Relaxed structures from a DFT study of interstitial H near the interface of amorphous SiO2 on amorphous InGaZnO4

They can include metastable forms and reference structures, such as a clean host or a free molecule. Learned potentials proposed many of the starting structures, and made any amorphous part.

A periodic cell (Ga20HIn20O150Si35Zn20, charge -1), relaxed in r2SCAN:
246
Lattice="11 0 0 0 11 0 0 0 26.3236" pbc="T T T"
O 6.968 4.605 0.028
O 9.839 0.639 0.072
O 4.791 10.388 0.059
O 7.668 10.061 0.155
O 6.792 1.956 0.391
Zn 8.989 2.214 0.535
O 4.715 3.834 0.548
Zn 0.589 5.812 0.467
O 1.654 7.57 0.497
Ga 6.326 0.236 0.737
O 2.226 2.484 0.653
O 2.136 10.47 0.778
O 9.703 6.171 0.923
In 5.547 5.875 0.993
O 6.839 7.511 1.127
O 10.086 9.237 1.122
Zn 3.104 3.952 1.844
Ga 1.045 8.938 1.8
In 8.84 7.712 1.895
O 1.312 4.797 1.986
O 9.314 3.235 2.065
In 1.967 1.123 2.198
O 6.111 10.842 2.494
O 4.4 5.505 2.685
Zn 4.638 9.506 2.715
O 2.777 8.583 2.833
O 0.072 7.726 2.998
Ga 10.726 3.824 3.08
O 0.803 10.465 3.08
O 6.215 2.934 3.202
O 3.552 0.054 3.341
O 3.319 2.651 3.355
Zn 8.139 2.667 3.536
Zn 1.096 6.12 3.481
O 0.705 2.263 3.587
O 8.254 8.586 3.702
Ga 5.542 4.525 3.838
H 10.667 5.342 3.781
Zn 3.782 7.102 3.752
Zn 7.442 10.331 3.895
In 5.122 1.34 3.989
O 6.971 5.662 4.04
O 8.6 0.852 4.234
O 5.222 8.33 4.238
Ga 2.266 9.969 4.172
In 10.653 0.663 4.686
O 9.565 3.663 4.687
In 10.045 8.11 4.808
O 2.447 6.261 4.853
Zn 6.895 7.458 4.864
Ga 2.424 2.303 4.977
O 6.154 10.964 5.292
O 1.782 0.584 5.393
O 4.681 4.606 5.473
In 8.152 4.904 5.628
O 2.672 9.049 5.69
O 10.726 9.803 5.738
O 7.045 3.091 5.793
O 4.167 1.959 5.851
O 8.631 6.942 5.899
Zn 5.053 9.334 5.972
O 1.729 3.607 6.143
O 0.214 6.962 6.147
Ga 3.023 4.992 6.197
In 7.862 1.235 6.408
Zn 10.688 3.49 6.364
O 10.089 1.632 6.496
Ga 1.91 7.555 6.476
Ga 5.471 3.476 6.797
O 6.199 7.909 6.924
In 1.885 10.476 7.239
O 8.164 10.401 7.331
Ga 4.385 0.933 7.433
O 9.399 4.745 7.408
O 2.988 6.365 7.405
Ga 9.996 6.605 7.521
Zn 10.016 9.807 7.567
O 4.243 10.122 7.581
O 6.523 4.904 7.707
O 5.97 1.741 7.753
O 3.891 3.874 7.926
Ga 7.512 8.775 7.875
O 2.712 1.21 8.193
O 1.584 8.594 8.163
Zn 5.605 6.591 8.344
O 9.213 8.105 8.325
Zn 10.255 1.574 8.495
O 8.38 2.171 8.506
Ga 2.333 2.965 8.499
O 0.262 10.918 8.545
Ga 7.869 3.974 8.671
O 0.5 3.184 8.759
O 0.328 6.119 8.815
In 2.252 6.918 9.372
Ga 6.631 1.42 9.514
O 4.318 7.595 9.487
O 6.807 9.104 9.562
Ga 10.715 4.626 9.65
In 4.696 9.585 9.728
Zn 4.744 4.067 9.846
O 4.961 0.621 9.982
O 6.522 3.278 9.982
O 8.887 4.795 10.013
Zn 0.885 9.596 10
O 3.057 2.978 10.283
O 6.271 6.114 10.454
O 3.452 5.523 10.587
O 2.76 10.058 10.783
O 7.648 0.688 10.88
In 8.321 9.619 10.864
O 10.281 10.268 10.927
In 3.131 1.063 11.044
O 1.347 7.931 11.078
O 0.492 4.918 11.322
Ga 7.893 5.814 11.253
Ga 4.752 6.7 11.318
O 9.757 2.447 11.443
Zn 2.318 4.244 11.542
O 8.952 7.256 11.668
In 7.725 2.648 11.82
Ga 10.565 0.835 11.877
O 1.255 1.547 12.021
O 4.725 8.457 12.05
In 0.094 6.861 12.333
O 5.704 2.484 12.416
Zn 10.551 3.785 12.614
O 7.584 4.615 12.626
In 2.658 8.884 12.712
O 7.538 9.444 12.791
O 3.588 1.081 13.129
O 4.55 5.689 13.086
O 2.16 6.832 13.399
O 9.908 0.015 13.468
O 2.436 4.144 13.479
Zn 8.485 7.882 13.528
Ga 5.734 9.165 13.513
Si 5.098 1.502 13.59
O 10.205 5.452 13.641
O 5.922 0.099 13.691
Zn 7.894 0.182 13.67
O 10.375 8.339 13.718
O 1.348 10.093 13.786
In 5.931 4.188 13.921
Si 3.099 5.601 13.902
In 1.889 2.027 14.022
O 8.206 2.071 14.024
O 10.844 2.663 14.165
Si 10.816 9.828 14.175
O 6.647 7.733 14.401
O 4.072 9.18 14.516
O 5.088 2.498 14.84
Si 9.45 2.514 14.99
Si 9.745 5.418 15.188
O 8.646 6.609 15.434
O 3.416 5.632 15.492
O 9.081 3.993 15.563
O 6.33 5.286 15.555
Si 6.998 6.709 15.627
O 10.363 9.97 15.744
O 2.084 2.024 16.006
O 0.048 5.664 16.103
Si 4.052 9.676 16.072
O 9.718 1.509 16.228
O 5.372 10.584 16.284
O 2.741 10.512 16.488
O 7.892 10.73 16.491
Si 9.496 10.969 16.667
Si 3.599 5.116 17.02
O 6.652 7.405 17.045
Si 2.472 0.987 17.143
O 4.391 3.734 17.087
O 4.213 8.455 17.108
Si 6.507 0.175 17.242
O 6.321 1.776 17.391
O 2.1 4.963 17.641
Si 0.581 5.508 17.606
Si 4.967 2.51 17.936
Si 5.264 7.501 17.877
O 3.796 1.397 18.006
O 4.463 6.109 17.975
O 1.285 0.883 18.237
O 9.922 10.737 18.202
O 0.537 6.997 18.258
O 10.6 4.532 18.451
O 6.455 10.54 18.733
Si 10.925 0.69 19.05
O 10.1 2.062 19.268
O 5.738 8.08 19.327
O 5.358 3.058 19.42
O 2.578 8.116 19.562
Si 10.365 3.575 19.728
Si 1.134 7.388 19.692
Si 5.853 9.611 19.898
O 4.319 9.962 20.305
O 3.146 4.037 20.444
O 0.268 0.039 20.481
O 0.15 8.407 20.473
O 9.122 4.113 20.633
O 1.337 6.043 20.553
O 0.682 3.531 20.657
Si 4.726 3.843 20.664
O 5.316 5.348 20.834
Si 3.318 8.813 20.831
Si 1.789 4.598 21.089
Si 0.607 9.717 21.326
O 6.693 9.802 21.255
O 4.037 7.633 21.692
O 2.177 9.56 21.697
O 4.98 3.011 22.027
Si 5.034 6.404 22.028
Si 8.835 3.97 22.219
O 6.476 7.001 22.382
O 7.568 3.012 22.472
O 1.94 4.762 22.686
O 8.896 8.034 22.744
O 10.843 9.795 22.725
Si 6.761 10.384 22.784
O 6.088 0.85 22.918
O 10.188 3.45 22.928
O 8.529 5.416 22.922
Si 6.141 2.454 23
O 8.355 10.609 23.05
Si 7.859 6.879 23.163
O 4.411 5.557 23.286
Si 9.424 9.445 23.361
O 6.123 9.375 23.847
Si 2.974 5.061 23.884
O 5.856 2.973 24.51
Si 10.601 3.499 24.5
O 3.032 3.676 24.735
O 0.766 2.406 24.75
O 2.475 6.338 24.766
O 7.614 6.923 24.773
O 9.627 9.311 24.947
O 2.993 0.909 25.039
O 2.942 9.1 25.048
O 10.956 4.995 25.065
O 9.16 3.262 25.246
Si 2.271 2.361 25.363
In 8.782 5.338 25.653
Si 2.87 7.602 25.716
In 6.296 8.488 25.653
Si 3.205 10.501 25.866
Si 6.028 3.28 26.094
O 4.426 7.327 26.207
Si 9.351 10.153 26.31

A periodic cell (Ga20HIn20O150Si35Zn20, charge -1), relaxed in r2SCAN:
246
Lattice="11 0 0 0 11 0 0 0 26.3236" pbc="T T T"
O 6.91 4.581 0.005
Si 9.3 10.131 0.138
O 4.759 10.313 0.068
O 7.613 10.006 0.188
O 6.676 1.929 0.431
O 9.73 0.587 0.532
O 1.554 7.498 0.512
O 4.66 3.844 0.555
Zn 0.51 5.732 0.599
O 2.307 2.471 0.709
Ga 6.283 0.209 0.754
Zn 9.146 2.341 0.759
O 2.101 10.45 0.801
H 10.854 3.138 1.038
In 5.452 5.834 0.964
O 9.599 6.024 1.007
O 6.697 7.494 1.165
O 9.997 9.052 1.164
In 8.685 7.566 1.93
Ga 0.913 8.729 1.895
Zn 3.038 3.914 1.969
In 1.87 1.036 2.189
O 1.233 4.842 2.228
O 8.879 3.337 2.41
O 6.039 10.787 2.509
Ga 10.727 3.584 2.644
O 4.34 5.442 2.704
Zn 4.598 9.389 2.699
O 2.696 8.465 2.842
O 10.945 7.498 3.09
O 0.716 10.261 3.132
O 5.947 2.834 3.211
O 3.479 10.937 3.318
O 0.503 2.061 3.427
O 3.15 2.555 3.441
Zn 7.783 2.414 3.567
Zn 3.662 7.001 3.747
O 8.161 8.54 3.699
Ga 5.555 4.515 3.805
O 7.009 5.643 3.909
Zn 0.835 5.909 3.874
Zn 7.356 10.259 3.895
In 4.985 1.202 4.026
Ga 2.224 9.856 4.157
O 8.531 0.77 4.298
O 5.138 8.23 4.257
O 10.44 4.533 4.423
In 10.629 0.617 4.657
In 9.964 8.184 4.805
Zn 6.829 7.388 4.89
O 2.428 6.168 4.971
Ga 2.505 2.228 5.139
In 8.489 4.908 5.228
O 6.12 10.89 5.304
O 1.746 0.557 5.41
O 4.772 4.603 5.473
O 7.297 3.174 5.621
O 2.654 9.02 5.71
O 8.611 6.914 5.843
O 10.578 9.849 5.781
O 4.209 1.898 5.927
Zn 5.004 9.309 5.965
O 0.198 7.018 6.115
Zn 10.872 3.658 6.22
O 10.11 1.871 6.314
O 1.862 3.565 6.297
Ga 3.158 4.984 6.3
In 7.92 1.238 6.386
Ga 1.91 7.522 6.504
Ga 5.65 3.529 6.743
O 6.206 7.936 6.932
O 9.441 4.744 7.251
In 1.985 10.494 7.255
O 3.041 6.401 7.462
Ga 9.976 6.598 7.472
O 8.155 10.499 7.504
Ga 4.491 0.975 7.634
O 6.12 1.836 7.618
Zn 10.029 9.818 7.648
O 4.241 10.148 7.58
O 6.554 4.918 7.716
O 3.996 3.908 7.911
Ga 7.505 8.816 7.885
O 1.579 8.625 8.186
O 2.745 1.255 8.253
Zn 10.376 1.682 8.322
Zn 5.616 6.603 8.34
O 9.201 8.104 8.273
O 8.487 2.213 8.454
Ga 2.393 3.037 8.452
O 0.305 10.997 8.467
Ga 7.981 4.033 8.556
O 0.569 3.233 8.8
O 0.348 6.153 8.764
Ga 6.821 1.464 9.409
In 2.269 6.963 9.397
O 4.348 7.632 9.497
O 6.831 9.063 9.601
O 5.044 0.706 9.702
Ga 10.774 4.675 9.654
In 4.752 9.615 9.721
Zn 4.859 4.122 9.823
O 6.637 3.292 9.93
O 8.937 4.899 9.912
Zn 0.928 9.648 9.966
O 3.149 3.053 10.256
O 6.254 6.077 10.443
O 3.455 5.578 10.588
O 2.839 10.118 10.742
O 7.68 0.693 10.861
In 3.151 1.13 10.939
In 8.36 9.621 10.872
O 10.312 10.314 10.854
O 1.375 8.008 11.09
Ga 7.914 5.84 11.199
O 0.525 4.98 11.325
Ga 4.761 6.738 11.315
O 9.77 2.524 11.415
Zn 2.358 4.272 11.526
O 8.957 7.291 11.651
Ga 10.573 0.896 11.796
In 7.738 2.682 11.784
O 1.273 1.591 11.946
O 4.748 8.499 12.049
In 0.129 6.909 12.34
O 5.719 2.518 12.357
Zn 10.568 3.841 12.61
O 7.621 4.653 12.589
In 2.686 8.941 12.712
O 7.563 9.472 12.798
O 3.604 1.115 13.037
O 4.561 5.721 13.082
O 9.923 0.068 13.391
O 2.179 6.874 13.394
Si 5.104 1.541 13.531
O 2.441 4.175 13.461
Zn 8.499 7.897 13.528
Ga 5.75 9.204 13.517
Zn 7.906 0.226 13.626
O 10.238 5.504 13.648
O 5.927 0.137 13.652
O 10.391 8.399 13.683
O 1.361 10.165 13.761
In 5.956 4.222 13.884
Si 3.107 5.629 13.894
In 1.897 2.028 13.963
O 8.21 2.106 13.994
O 10.854 2.69 14.141
Si 10.821 9.895 14.129
O 6.646 7.767 14.399
O 4.075 9.226 14.509
O 5.086 2.536 14.78
Si 9.455 2.548 14.961
Si 9.752 5.453 15.187
O 8.65 6.649 15.413
O 9.078 4.027 15.527
O 6.347 5.307 15.528
O 3.409 5.658 15.487
Si 6.998 6.736 15.617
O 10.348 10.034 15.692
O 2.117 2.031 15.945
O 0.028 5.681 16.139
Si 4.052 9.705 16.073
O 9.705 1.553 16.209
O 5.374 10.612 16.276
O 2.738 10.53 16.502
O 7.89 10.76 16.504
Si 9.493 0.012 16.649
Si 3.59 5.133 17.012
O 6.649 7.412 17.042
Si 2.473 1.024 17.12
O 4.397 3.758 17.064
O 4.217 8.475 17.096
Si 6.502 0.2 17.248
O 6.316 1.802 17.388
O 2.094 4.964 17.636
Si 0.573 5.511 17.637
Si 4.965 2.543 17.932
Si 5.259 7.516 17.872
O 3.789 1.433 17.995
O 4.451 6.128 17.968
O 1.268 0.971 18.198
O 9.943 10.766 18.174
O 0.542 7 18.286
O 10.601 4.536 18.495
O 6.432 10.564 18.738
Si 10.933 0.718 19.04
O 10.08 2.068 19.305
O 5.734 8.096 19.32
O 5.358 3.101 19.41
O 2.582 8.096 19.607
Si 1.129 7.384 19.727
Si 10.361 3.578 19.777
Si 5.843 9.623 19.904
O 4.309 9.964 20.32
O 0.315 0.034 20.443
O 3.145 4.059 20.429
O 0.146 8.407 20.502
O 1.307 6.03 20.578
O 0.688 3.508 20.689
Si 4.724 3.868 20.667
O 9.142 4.13 20.709
O 5.311 5.37 20.864
Si 3.321 8.813 20.867
Si 1.789 4.589 21.102
Si 0.606 9.73 21.335
O 6.691 9.796 21.258
O 4.065 7.653 21.735
O 2.171 9.555 21.726
O 4.971 3.021 22.02
Si 5.047 6.412 22.076
Si 8.841 3.981 22.296
O 6.503 6.985 22.43
O 7.548 3.051 22.523
O 1.952 4.743 22.692
O 10.821 9.855 22.717
Si 6.742 10.386 22.789
O 6.067 0.855 22.89
O 8.915 8.069 22.879
Si 6.117 2.457 23.011
O 10.174 3.425 23.016
O 8.558 5.433 23.021
O 8.328 10.635 23.066
Si 7.872 6.903 23.248
O 4.407 5.565 23.326
Si 9.431 9.521 23.426
Si 2.962 5.053 23.904
O 6.103 9.377 23.851
O 5.794 2.941 24.52
Si 10.58 3.442 24.598
O 0.763 2.363 24.835
O 3.009 3.669 24.753
O 2.417 6.328 24.757
O 7.593 6.941 24.852
O 9.695 9.523 25.006
O 2.993 0.894 25.072
O 2.854 9.078 25.076
O 10.918 4.948 25.152
O 9.13 3.168 25.32
Si 2.286 2.351 25.417
In 8.735 5.276 25.653
Si 2.777 7.577 25.734
In 6.2 8.49 25.675
Si 3.161 10.475 25.894
Si 5.968 3.248 26.108
O 4.33 7.311 26.231

A periodic cell (Ga20HIn20O150Si35Zn20, charge -1), relaxed in r2SCAN:
246
Lattice="11 0 0 0 11 0 0 0 26.3236" pbc="T T T"
O 7.649 10.099 0.025
Si 9.328 10.117 0.141
O 6.794 2.007 0.353
O 1.476 7.513 0.458
O 9.819 0.554 0.579
O 4.705 3.729 0.559
Zn 0.396 5.808 0.616
Ga 6.358 0.272 0.687
Zn 8.874 2.145 0.681
O 2.184 2.508 0.735
O 2.161 10.484 0.784
In 5.491 5.813 0.891
O 9.483 6.144 0.955
O 9.869 9.013 1.232
O 6.293 8.063 1.346
H 7.093 5.674 1.671
Zn 3.088 3.837 1.944
In 8.361 7.577 1.87
Ga 0.812 8.612 1.952
In 1.948 0.961 2.204
O 9.064 3.282 2.228
O 1.067 4.741 2.196
O 6.283 10.937 2.47
Zn 5.147 9.227 2.601
O 4.309 5.354 2.664
O 2.543 8.24 2.816
Ga 10.729 3.607 2.893
O 10.879 7.393 3.102
O 0.81 10.209 3.137
O 6.043 2.837 3.212
O 3.728 10.695 3.218
O 0.492 2.004 3.313
O 3.197 2.405 3.403
Zn 7.894 2.483 3.51
Zn 3.694 6.948 3.675
O 8.124 8.497 3.74
Ga 5.599 4.524 3.765
Zn 0.856 5.909 3.902
Zn 7.544 10.309 3.879
In 5.085 1.132 3.96
Ga 2.409 9.675 4.003
O 7.029 5.63 4.1
O 8.651 0.845 4.264
O 5.143 8.167 4.281
O 10.415 4.508 4.548
In 10.741 0.582 4.657
In 9.964 8.145 4.795
O 2.465 6.121 4.951
Zn 6.838 7.381 4.998
Ga 2.636 2.189 5.168
O 6.241 10.846 5.27
O 1.822 0.559 5.37
O 4.789 4.521 5.437
In 8.461 4.917 5.442
O 7.364 3.115 5.619
O 2.691 9.007 5.677
O 10.527 9.831 5.77
O 4.333 1.846 5.899
Zn 5.055 9.316 5.934
O 8.665 6.941 5.96
O 0.248 7.013 6.115
O 10.187 1.83 6.331
O 1.936 3.532 6.278
Zn 10.932 3.627 6.333
Ga 3.212 4.966 6.284
In 7.996 1.204 6.369
Ga 1.969 7.506 6.479
Ga 5.696 3.468 6.708
O 6.247 7.927 6.96
In 2.038 10.474 7.199
O 9.517 4.743 7.339
O 3.088 6.376 7.446
Ga 10.038 6.637 7.503
Ga 4.559 0.942 7.648
O 6.189 1.798 7.618
O 4.294 10.121 7.559
O 8.179 10.508 7.565
O 6.635 4.885 7.658
Zn 10.063 9.825 7.654
O 4.065 3.878 7.906
Ga 7.553 8.805 7.912
O 2.798 1.24 8.202
O 1.641 8.612 8.161
Zn 10.426 1.649 8.344
Zn 5.665 6.568 8.344
O 9.258 8.127 8.343
Ga 2.45 3.016 8.434
O 8.549 2.196 8.472
O 0.376 10.977 8.451
Ga 8.006 3.999 8.6
O 0.617 3.24 8.756
O 0.39 6.16 8.785
Ga 6.886 1.416 9.397
In 2.309 6.954 9.386
O 4.384 7.602 9.493
Ga 10.798 4.666 9.637
O 6.857 9.025 9.621
O 5.083 0.678 9.689
In 4.783 9.586 9.713
Zn 4.887 4.085 9.826
O 6.668 3.256 9.922
O 8.964 4.879 9.943
Zn 0.967 9.633 9.942
O 3.174 3.022 10.244
O 6.271 6.033 10.435
O 3.475 5.549 10.576
O 2.873 10.096 10.731
O 10.341 10.296 10.829
O 7.711 0.657 10.872
In 3.18 1.104 10.937
In 8.4 9.572 10.881
O 1.396 7.997 11.081
Ga 7.931 5.819 11.213
O 0.541 4.958 11.316
Ga 4.777 6.709 11.31
O 9.787 2.502 11.407
Zn 2.371 4.247 11.508
O 8.969 7.275 11.659
Ga 10.586 0.872 11.783
In 7.753 2.652 11.787
O 1.29 1.564 11.929
O 4.756 8.466 12.047
O 5.724 2.487 12.343
In 0.146 6.894 12.331
Zn 10.583 3.826 12.599
O 7.625 4.627 12.592
In 2.692 8.925 12.707
O 7.576 9.437 12.802
O 3.614 1.086 13.032
O 4.563 5.691 13.078
O 9.934 0.043 13.376
O 2.445 4.144 13.444
O 2.183 6.849 13.378
Si 5.115 1.51 13.523
Zn 8.51 7.873 13.547
Ga 5.75 9.178 13.513
O 5.937 0.105 13.64
Zn 7.915 0.194 13.611
O 10.253 5.489 13.646
O 10.406 8.379 13.688
O 1.369 10.153 13.766
In 1.898 1.994 13.949
In 5.955 4.191 13.876
Si 3.103 5.6 13.881
O 8.213 2.076 13.976
O 10.856 2.67 14.129
Si 10.828 9.879 14.132
O 6.624 7.738 14.391
O 4.063 9.22 14.501
O 5.106 2.501 14.774
Si 9.454 2.53 14.942
Si 9.742 5.435 15.177
O 8.631 6.629 15.387
O 9.064 4.008 15.5
O 6.337 5.273 15.521
O 3.376 5.632 15.478
Si 6.976 6.706 15.605
O 10.341 10.029 15.693
O 2.124 2.009 15.927
Si 4.031 9.691 16.069
O 9.699 1.547 16.198
O 10.988 5.665 16.162
O 5.354 10.597 16.272
O 2.719 10.512 16.519
O 7.877 10.756 16.488
Si 9.48 0.01 16.645
O 4.365 3.725 17.032
Si 3.546 5.094 17
O 6.621 7.373 17.031
Si 2.451 1.014 17.12
O 4.196 8.446 17.075
Si 6.487 0.178 17.243
O 6.291 1.778 17.407
O 2.051 4.909 17.627
Si 0.546 5.501 17.656
Si 4.938 2.53 17.927
Si 5.225 7.476 17.854
O 3.762 1.42 18.008
O 4.406 6.094 17.953
O 1.227 1.003 18.18
O 9.914 10.795 18.18
O 0.586 7.002 18.273
O 10.544 4.585 18.553
O 6.434 10.512 18.718
Si 10.9 0.758 19.041
O 10.037 2.104 19.325
O 5.704 8.044 19.301
O 5.324 3.138 19.386
O 2.613 8.094 19.624
Si 1.149 7.401 19.72
Si 10.295 3.612 19.828
Si 5.876 9.559 19.89
O 0.303 0.075 20.441
O 3.099 4.098 20.397
O 4.369 9.94 20.373
O 0.157 8.447 20.45
Si 4.677 3.893 20.644
O 1.28 6.062 20.605
O 0.633 3.537 20.721
O 9.078 4.153 20.786
O 5.286 5.38 20.887
Si 3.336 8.816 20.894
Si 1.753 4.609 21.106
O 6.802 9.666 21.201
Si 0.602 9.756 21.31
O 2.169 9.587 21.707
O 4.046 7.649 21.779
O 4.894 3.011 21.976
Si 5.024 6.403 22.117
Si 8.761 4.016 22.378
O 6.477 6.961 22.509
O 6.105 0.813 22.573
O 7.447 3.116 22.621
O 1.922 4.712 22.697
O 10.8 9.842 22.682
Si 6.757 10.34 22.699
Si 6.029 2.373 22.928
O 8.903 8.049 22.964
O 10.099 3.438 23.07
O 8.31 10.595 23.127
O 8.508 5.448 23.181
O 4.369 5.544 23.345
Si 7.818 6.935 23.375
Si 9.45 9.506 23.463
O 6 9.418 23.762
Si 2.903 5.093 23.91
O 5.565 2.547 24.469
Si 10.563 3.458 24.633
O 2.33 6.414 24.66
O 0.741 2.375 24.828
O 2.947 3.755 24.832
O 7.521 7.073 24.975
O 9.82 9.538 25.025
O 2.979 0.96 25.071
O 2.904 9.11 25.09
O 10.891 4.95 25.207
Si 2.249 2.394 25.439
O 9.163 3.155 25.417
In 6.046 8.614 25.623
O 6.693 4.581 25.685
In 8.633 5.234 25.692
Si 2.73 7.593 25.707
Si 5.897 3.19 25.925
Si 3.188 10.536 25.874
O 4.276 7.226 26.17
O 4.808 10.437 26.315

A periodic cell (Ga20HIn20O150Si35Zn20, charge -1), relaxed in r2SCAN:
246
Lattice="11 0 0 0 11 0 0 0 26.3236" pbc="T T T"
Si 9.416 10.058 0.076
O 5.64 1.746 0.218
O 7.719 10.109 0.178
O 10.108 0.462 0.287
O 4.387 4.109 0.347
O 6.824 4.319 0.3
O 4.529 10.012 0.309
Zn 0.407 5.751 0.589
O 1.543 7.382 0.57
Zn 9.285 2.063 0.673
O 2.134 2.426 0.675
O 1.909 10.283 0.829
Ga 6.699 0.504 0.954
In 5.454 5.873 0.96
O 9.515 6.017 1.04
O 6.655 7.567 1.197
O 10.021 9.025 1.193
H 7.9 1.42 1.528
Zn 3.044 3.909 1.885
In 8.653 7.593 1.942
Ga 0.946 8.752 1.875
O 9.291 3.317 2.13
In 1.888 0.973 2.161
O 1.176 4.777 2.202
Zn 4.547 9.482 2.369
O 6.077 10.807 2.519
O 4.413 5.453 2.727
O 2.726 8.476 2.825
Ga 10.857 3.675 2.948
O 10.985 7.507 3.096
Zn 7.974 2.431 3.216
O 6.119 2.889 3.169
O 0.733 10.267 3.196
O 3.499 10.979 3.262
O 0.574 2.058 3.405
O 3.234 2.602 3.381
Zn 3.784 7.072 3.739
O 8.22 8.597 3.714
Ga 5.657 4.549 3.807
In 5.062 1.246 3.941
O 7.112 5.69 3.913
Zn 0.913 6 3.886
Zn 7.403 10.313 3.89
Ga 2.298 9.854 4.131
O 8.61 0.872 4.215
O 5.204 8.339 4.197
O 10.47 4.598 4.546
In 10.689 0.637 4.693
In 10.023 8.23 4.806
O 2.508 6.222 4.938
Zn 6.862 7.457 4.865
Ga 2.582 2.262 5.087
O 6.208 10.991 5.301
O 1.802 0.608 5.396
In 8.488 4.975 5.364
O 4.846 4.653 5.466
O 7.318 3.254 5.664
O 2.698 9.058 5.707
O 10.623 9.88 5.822
O 4.28 1.93 5.854
O 8.661 6.995 5.885
Zn 5.061 9.371 5.903
O 0.253 7.053 6.123
O 1.928 3.605 6.233
In 7.927 1.303 6.315
O 10.134 1.923 6.31
Ga 3.214 5.024 6.266
Zn 10.936 3.705 6.373
Ga 1.96 7.567 6.511
Ga 5.707 3.592 6.759
O 6.244 7.985 6.907
In 2.018 10.537 7.234
O 9.487 4.818 7.319
O 3.046 6.409 7.458
Ga 10.023 6.688 7.497
O 4.301 10.191 7.535
O 8.188 10.572 7.47
Ga 4.537 1.016 7.557
O 6.15 1.883 7.622
O 6.611 4.985 7.739
Zn 10.054 9.898 7.679
Ga 7.541 8.885 7.842
O 4.046 3.94 7.895
O 2.802 1.297 8.195
O 1.641 8.673 8.19
Zn 10.379 1.708 8.328
O 9.234 8.186 8.303
Ga 2.444 3.067 8.431
Zn 5.702 6.673 8.371
O 0.361 0.06 8.472
O 8.515 2.258 8.464
Ga 8.004 4.066 8.602
O 0.602 3.311 8.702
O 0.368 6.23 8.802
Ga 6.847 1.482 9.405
In 2.314 6.993 9.401
O 4.384 7.662 9.496
Ga 10.806 4.719 9.641
O 6.851 9.101 9.558
O 5.072 0.733 9.708
In 4.773 9.653 9.676
Zn 4.879 4.149 9.816
O 6.654 3.318 9.937
O 8.974 4.91 9.956
Zn 0.978 9.673 9.963
O 3.162 3.071 10.238
O 6.299 6.13 10.456
O 3.503 5.594 10.584
O 2.875 10.141 10.733
In 8.391 9.605 10.842
O 10.338 10.319 10.819
O 7.716 0.705 10.855
In 3.206 1.151 10.943
O 1.417 8.028 11.098
Ga 7.947 5.863 11.227
O 0.568 4.983 11.314
Ga 4.794 6.76 11.329
O 9.804 2.532 11.396
Zn 2.402 4.291 11.529
O 8.993 7.315 11.649
Ga 10.601 0.899 11.766
In 7.768 2.701 11.779
O 1.304 1.592 11.932
O 4.761 8.503 12.074
In 0.162 6.914 12.333
O 5.746 2.514 12.358
Zn 10.611 3.837 12.598
O 7.631 4.666 12.598
In 2.709 8.956 12.723
O 7.569 9.466 12.76
O 3.633 1.122 13.043
O 4.582 5.726 13.088
O 9.945 0.067 13.354
O 2.198 6.877 13.394
Zn 7.925 0.231 13.537
Si 5.135 1.544 13.539
O 2.465 4.177 13.464
Zn 8.527 7.923 13.533
Ga 5.767 9.21 13.534
O 10.244 5.503 13.623
O 5.952 0.135 13.665
O 10.422 8.402 13.671
O 1.379 10.183 13.771
In 5.978 4.231 13.897
Si 3.127 5.635 13.9
In 1.91 2.011 13.959
O 8.229 2.098 13.961
O 10.869 2.682 14.136
Si 10.833 9.904 14.116
O 6.695 7.81 14.437
O 4.09 9.229 14.532
O 5.124 2.54 14.786
Si 9.463 2.535 14.944
Si 9.766 5.439 15.166
O 8.682 6.643 15.424
O 9.075 4.017 15.497
O 6.359 5.336 15.53
O 3.424 5.676 15.492
Si 7.031 6.754 15.642
O 10.313 10.03 15.663
O 2.113 2.006 15.942
O 0.061 5.627 16.102
Si 4.062 9.701 16.099
O 9.686 1.538 16.194
O 5.37 10.626 16.305
O 2.738 10.511 16.531
O 7.878 10.741 16.582
Si 9.48 10.998 16.65
O 4.409 3.76 17.038
Si 3.611 5.141 17.014
Si 2.471 1.013 17.129
O 6.681 7.412 17.077
O 4.245 8.471 17.12
Si 6.487 0.198 17.302
O 6.319 1.805 17.422
O 2.116 4.96 17.638
Si 0.581 5.463 17.61
Si 4.959 2.552 17.929
Si 5.285 7.514 17.903
O 3.787 1.44 17.993
O 4.478 6.122 17.98
O 1.275 0.978 18.217
O 9.979 10.726 18.154
O 0.499 6.945 18.267
O 10.615 4.464 18.445
O 6.366 10.578 18.799
Si 10.934 0.692 19.038
O 10.046 2.022 19.29
O 5.316 3.131 19.404
O 5.737 8.096 19.359
O 2.521 8.027 19.614
Si 10.348 3.534 19.742
Si 1.058 7.334 19.717
Si 5.78 9.623 19.96
O 4.225 9.907 20.342
O 0.296 0.006 20.446
O 0.064 8.378 20.446
O 3.112 4.111 20.47
O 1.196 5.994 20.601
O 0.67 3.447 20.661
Si 4.689 3.866 20.678
O 9.137 4.117 20.661
O 5.318 5.346 20.914
Si 3.243 8.747 20.882
Si 1.719 4.563 21.121
Si 0.526 9.675 21.315
O 6.583 9.843 21.34
O 2.08 9.473 21.739
O 3.977 7.588 21.753
O 4.919 2.954 21.99
Si 4.959 6.358 22.129
Si 8.779 3.941 22.233
O 7.517 2.958 22.391
O 6.365 6.963 22.586
O 1.816 4.681 22.721
O 10.691 9.77 22.666
O 8.781 7.961 22.922
Si 6.655 10.391 22.89
Si 6.089 2.483 23
O 10.091 3.389 23.002
O 8.431 5.349 22.973
O 6.029 0.878 23.059
O 8.249 10.549 23.185
O 4.275 5.462 23.314
Si 7.762 6.787 23.345
Si 9.345 9.395 23.434
Si 2.874 4.887 23.918
O 5.974 9.384 23.93
O 5.862 3.213 24.431
O 2.951 3.415 24.625
Si 10.487 3.361 24.575
O 0.653 2.262 24.8
O 2.343 6.095 24.875
O 7.515 6.755 24.952
O 9.7 9.302 24.997
O 2.851 0.695 25.15
O 2.696 8.913 25.066
O 10.791 4.827 25.232
O 9.064 3.022 25.343
Si 2.174 2.182 25.385
Si 2.728 7.419 25.747
In 8.587 5.091 25.809
In 6.079 8.63 25.792
Si 3.03 10.262 25.955
Si 5.658 3.267 26.05
O 4.298 7.238 26.184
